Relaxed structures: Fm-3m HfO2(110) on Pnma ThS2(011)

4 cells of HfO2(110) on 1 of ThS2(011), with [1-10] along [100]; the film is strained by +2.0% and −4.4% in the plane and +0.2% along its normal. The learned potential PET-MAD placed the film on the substrate, for up to three pairs of terminations. DFT then relaxed up to 6 Å on each side of the interface, with the rest of the substrate held and the rest of the film rigid, and the same atoms of each slab alone.

The interface (44 Hf, 88 O, 48 S and 24 Th atoms), relaxed in r2SCAN+rVV10:
204
Lattice="7.2693 0 0 0 9.6302 0 0 0 56" pbc="T T F"
S 0.563 4.728 7.149
S 3.074 9.544 7.149
S 4.804 2.711 7.628
S 6.101 7.526 7.628
Th 2.051 2.577 8.262
Th 1.586 7.394 8.258
Th 5.203 0.22 8.969
Th 5.702 5.037 8.969
S 0.745 0.227 9.187
S 2.893 5.042 9.186
S 7.253 3.162 10.283
S 3.652 7.977 10.283
S 3.372 1.856 10.757
S 0.263 6.671 10.754
S 6.169 0.014 11.677
S 4.738 4.829 11.677
Th 1.926 4.471 11.914
Th 1.709 9.287 11.91
Th 5.458 2.441 12.872
Th 5.446 7.256 12.872
S 1.016 2.067 13.058
S 2.619 6.882 13.058
S 3.844 0.247 13.962
S 7.06 5.062 13.962
S 3.425 3.758 14.61
S 0.209 8.573 14.61
S 6.253 1.938 15.514
S 4.651 6.754 15.514
Th 1.812 1.564 15.7
Th 1.823 6.379 15.7
Th 5.458 4.348 16.71
Th 5.446 9.163 16.71
S 1.016 3.973 16.896
S 2.619 8.789 16.896
S 3.844 2.154 17.8
S 7.06 6.969 17.8
S 0.209 0.85 18.448
S 3.425 5.665 18.448
S 6.253 3.845 19.352
S 4.651 8.661 19.352
Th 1.812 3.471 19.538
Th 1.823 8.286 19.538
Th 5.446 1.44 20.547
Th 5.458 6.255 20.547
S 2.619 1.065 20.733
S 1.016 5.88 20.733
S 3.844 4.061 21.637
S 7.06 8.876 21.637
S 0.209 2.757 22.286
S 3.425 7.572 22.286
S 4.651 0.937 23.19
S 6.253 5.752 23.19
Th 1.823 0.563 23.376
Th 1.812 5.378 23.376
Th 5.423 3.354 24.291
Th 5.481 8.169 24.292
S 2.592 2.954 24.587
S 1.042 7.769 24.587
S 7.065 1.182 25.467
S 3.838 5.997 25.466
S 0.368 4.671 26.141
S 3.266 9.486 26.14
S 4.658 2.938 26.849
S 6.245 7.752 26.849
Th 1.932 2.327 27.356
Th 1.703 7.142 27.355
Th 5.368 0.53 27.979
Th 5.537 5.343 27.982
S 0.761 0.007 28.619
S 2.874 4.823 28.618
O 3.56 1.444 29.054
O 0.075 6.258 29.055
S 4.072 7.696 29.25
S 6.83 2.879 29.251
Hf 0.255 1.141 30.991
Hf 3.541 1.144 31.02
O 1.694 4.771 31.021
Hf 0.095 5.957 31.022
Hf 3.38 5.961 30.991
O 1.946 9.586 31.022
O 5.529 0.321 31.066
O 5.374 5.137 31.065
O 1.896 2.332 31.302
O 1.735 7.147 31.308
O 4.059 2.425 32.572
O 7.016 2.456 32.639
O 6.837 7.231 32.576
O 3.886 7.276 32.639
Hf 1.742 3.715 32.741
Hf 1.903 8.533 32.745
O 0.146 0.026 32.872
O 3.582 0.057 32.941
Hf 5.443 3.876 32.856
O 3.491 4.847 32.873
O 0.057 4.866 32.94
Hf 5.463 8.691 32.857
O 5.494 0.276 34.546
O 1.862 2.603 34.483
O 5.412 5.09 34.544
O 1.774 7.418 34.483
Hf 0.033 1.39 34.572
Hf 3.662 1.41 34.592
Hf 3.601 6.204 34.574
Hf 7.242 6.225 34.589
O 1.832 0.246 34.692
O 5.457 2.676 34.657
O 1.803 5.061 34.693
O 5.444 7.491 34.658
O 0 0.209 36.375
O 3.635 0.209 36.375
O 0 2.629 36.376
O 3.635 2.629 36.376
Hf 1.817 3.827 36.376
Hf 5.452 3.827 36.376
O 0 5.025 36.375
O 3.635 5.025 36.375
O 0 7.444 36.376
O 3.635 7.444 36.376
Hf 1.817 8.642 36.376
Hf 5.452 8.642 36.376
O 1.817 0.221 38.16
O 5.452 0.221 38.16
Hf 0 1.419 38.16
Hf 3.635 1.419 38.16
O 1.817 2.617 38.16
O 5.452 2.617 38.16
O 1.817 5.036 38.16
O 5.452 5.036 38.16
Hf 0 6.234 38.16
Hf 3.635 6.234 38.16
O 1.817 7.432 38.16
O 5.452 7.432 38.16
O 0 0.209 39.944
O 3.635 0.209 39.944
O 0 2.629 39.945
O 3.635 2.629 39.945
Hf 1.817 3.827 39.945
Hf 5.452 3.827 39.945
O 0 5.025 39.944
O 3.635 5.025 39.944
O 0 7.444 39.945
O 3.635 7.444 39.945
Hf 1.817 8.642 39.945
Hf 5.452 8.642 39.945
O 1.817 0.221 41.729
O 5.452 0.221 41.729
Hf 0 1.419 41.729
Hf 3.635 1.419 41.729
O 1.817 2.617 41.729
O 5.452 2.617 41.729
O 1.817 5.036 41.729
O 5.452 5.036 41.729
Hf 0 6.234 41.729
Hf 3.635 6.234 41.729
O 1.817 7.432 41.729
O 5.452 7.432 41.729
O 0 0.209 43.513
O 3.635 0.209 43.513
O 0 2.629 43.514
O 3.635 2.629 43.514
Hf 1.817 3.827 43.513
Hf 5.452 3.827 43.513
O 0 5.025 43.513
O 3.635 5.025 43.513
O 0 7.444 43.514
O 3.635 7.444 43.514
Hf 1.817 8.642 43.513
Hf 5.452 8.642 43.513
Hf 3.634 1.418 45.238
Hf 7.268 1.418 45.238
Hf 3.634 6.233 45.238
Hf 7.268 6.233 45.238
O 1.818 0.22 45.302
O 5.453 0.22 45.302
O 1.818 2.618 45.302
O 5.453 2.618 45.302
O 1.818 5.035 45.302
O 5.453 5.035 45.302
O 1.818 7.433 45.302
O 5.453 7.433 45.302
O 0.002 0.2 47.078
O 3.636 0.2 47.078
O 0.001 2.633 47.079
O 3.636 2.633 47.079
O 0.002 5.015 47.078
O 3.636 5.015 47.078
O 0.001 7.448 47.079
O 3.636 7.448 47.079
Hf 1.819 3.825 47.22
Hf 5.453 3.825 47.22
Hf 1.819 8.64 47.22
Hf 5.453 8.64 47.22
Hf 0 1.417 48.671
Hf 3.635 1.417 48.671
Hf 0 6.232 48.671
Hf 3.635 6.232 48.671
O 1.817 0.245 48.9
O 5.452 0.245 48.9
O 1.817 2.589 48.9
O 5.452 2.589 48.9
O 1.817 5.061 48.9
O 5.452 5.061 48.9
O 1.817 7.404 48.9
O 5.452 7.404 48.9

The strained slab of Fm-3m HfO2(110) alone (44 Hf and 88 O atoms), relaxed in r2SCAN+rVV10:
132
Lattice="7.2693 0 0 0 9.6302 0 0 0 32" pbc="T T F"
O 5.546 2.104 6.688
O 5.356 6.919 6.69
O 2.547 4.356 7.048
O 1.082 9.169 7.047
Hf 3.908 1.313 7.44
Hf 6.994 6.128 7.441
Hf 7.165 1.055 7.521
O 1.857 1.936 7.507
Hf 3.735 5.87 7.522
O 1.776 6.752 7.508
O 5.51 4.695 7.601
O 5.392 9.511 7.602
Hf 1.894 3.553 8.778
Hf 1.738 8.37 8.779
O 3.998 2.431 9.05
O 3.334 0.055 9.118
O 7.107 2.43 9.094
O 0.298 4.87 9.119
O 3.796 7.244 9.095
O 6.904 7.246 9.05
O 0.109 0 9.378
Hf 5.571 3.788 9.369
O 3.523 4.814 9.378
Hf 5.331 8.603 9.369
O 1.868 2.734 10.783
O 1.764 7.549 10.783
O 5.37 0.257 10.938
O 5.532 5.072 10.938
Hf 0.067 1.377 11.012
Hf 3.561 1.396 11.04
Hf 0.071 6.211 11.04
Hf 3.566 6.192 11.012
O 5.466 2.617 11.114
O 5.436 7.433 11.114
O 1.827 0.382 11.273
O 1.806 5.197 11.274
O 3.634 0.173 12.805
O 7.268 0.173 12.805
O 3.634 2.592 12.805
O 7.268 2.592 12.805
Hf 1.816 3.79 12.805
Hf 5.451 3.79 12.805
O 3.634 4.988 12.805
O 7.268 4.988 12.805
O 3.634 7.407 12.805
O 7.268 7.407 12.805
Hf 1.816 8.605 12.805
Hf 5.451 8.605 12.805
O 1.816 0.185 14.59
O 5.451 0.185 14.59
Hf 3.634 1.383 14.589
Hf 7.268 1.383 14.589
O 1.817 2.58 14.589
O 5.451 2.58 14.589
O 1.816 5 14.59
O 5.451 5 14.59
Hf 3.634 6.198 14.589
Hf 7.268 6.198 14.589
O 1.817 7.396 14.589
O 5.451 7.396 14.589
O 3.634 0.173 16.374
O 7.268 0.173 16.374
O 3.634 2.592 16.374
O 7.268 2.592 16.374
Hf 1.816 3.79 16.374
Hf 5.451 3.79 16.374
O 3.634 4.988 16.374
O 7.268 4.988 16.374
O 3.634 7.407 16.374
O 7.268 7.407 16.374
Hf 1.816 8.605 16.374
Hf 5.451 8.605 16.374
O 1.816 0.185 18.159
O 5.451 0.185 18.159
Hf 3.634 1.383 18.158
Hf 7.268 1.383 18.158
O 1.817 2.58 18.158
O 5.451 2.58 18.158
O 1.816 5 18.159
O 5.451 5 18.159
Hf 3.634 6.198 18.158
Hf 7.268 6.198 18.158
O 1.817 7.396 18.158
O 5.451 7.396 18.158
O 3.634 0.173 19.942
O 7.268 0.173 19.942
O 3.634 2.592 19.943
O 7.268 2.592 19.943
Hf 1.816 3.79 19.943
Hf 5.451 3.79 19.943
O 3.634 4.988 19.942
O 7.268 4.988 19.942
O 3.634 7.407 19.943
O 7.268 7.407 19.943
Hf 1.816 8.605 19.943
Hf 5.451 8.605 19.943
O 1.817 0.183 21.732
O 5.452 0.183 21.732
Hf 3.633 1.382 21.668
Hf 7.267 1.382 21.668
O 1.817 2.582 21.731
O 5.452 2.582 21.731
O 1.817 4.998 21.732
O 5.452 4.998 21.732
Hf 3.633 6.197 21.668
Hf 7.267 6.197 21.668
O 1.817 7.397 21.731
O 5.452 7.397 21.731
O 0.001 0.163 23.507
O 3.635 0.163 23.507
O 0 2.596 23.508
O 3.635 2.596 23.508
O 0.001 4.978 23.507
O 3.635 4.978 23.507
O 0 7.412 23.508
O 3.635 7.412 23.508
Hf 1.818 3.788 23.65
Hf 5.452 3.788 23.65
Hf 1.818 8.604 23.65
Hf 5.452 8.604 23.65
Hf 3.634 1.38 25.1
Hf 7.268 1.38 25.1
Hf 3.634 6.195 25.1
Hf 7.268 6.195 25.1
O 1.816 0.209 25.329
O 5.45 0.209 25.329
O 1.816 2.553 25.329
O 5.451 2.553 25.329
O 1.816 5.024 25.329
O 5.45 5.024 25.329
O 1.816 7.368 25.329
O 5.451 7.368 25.329
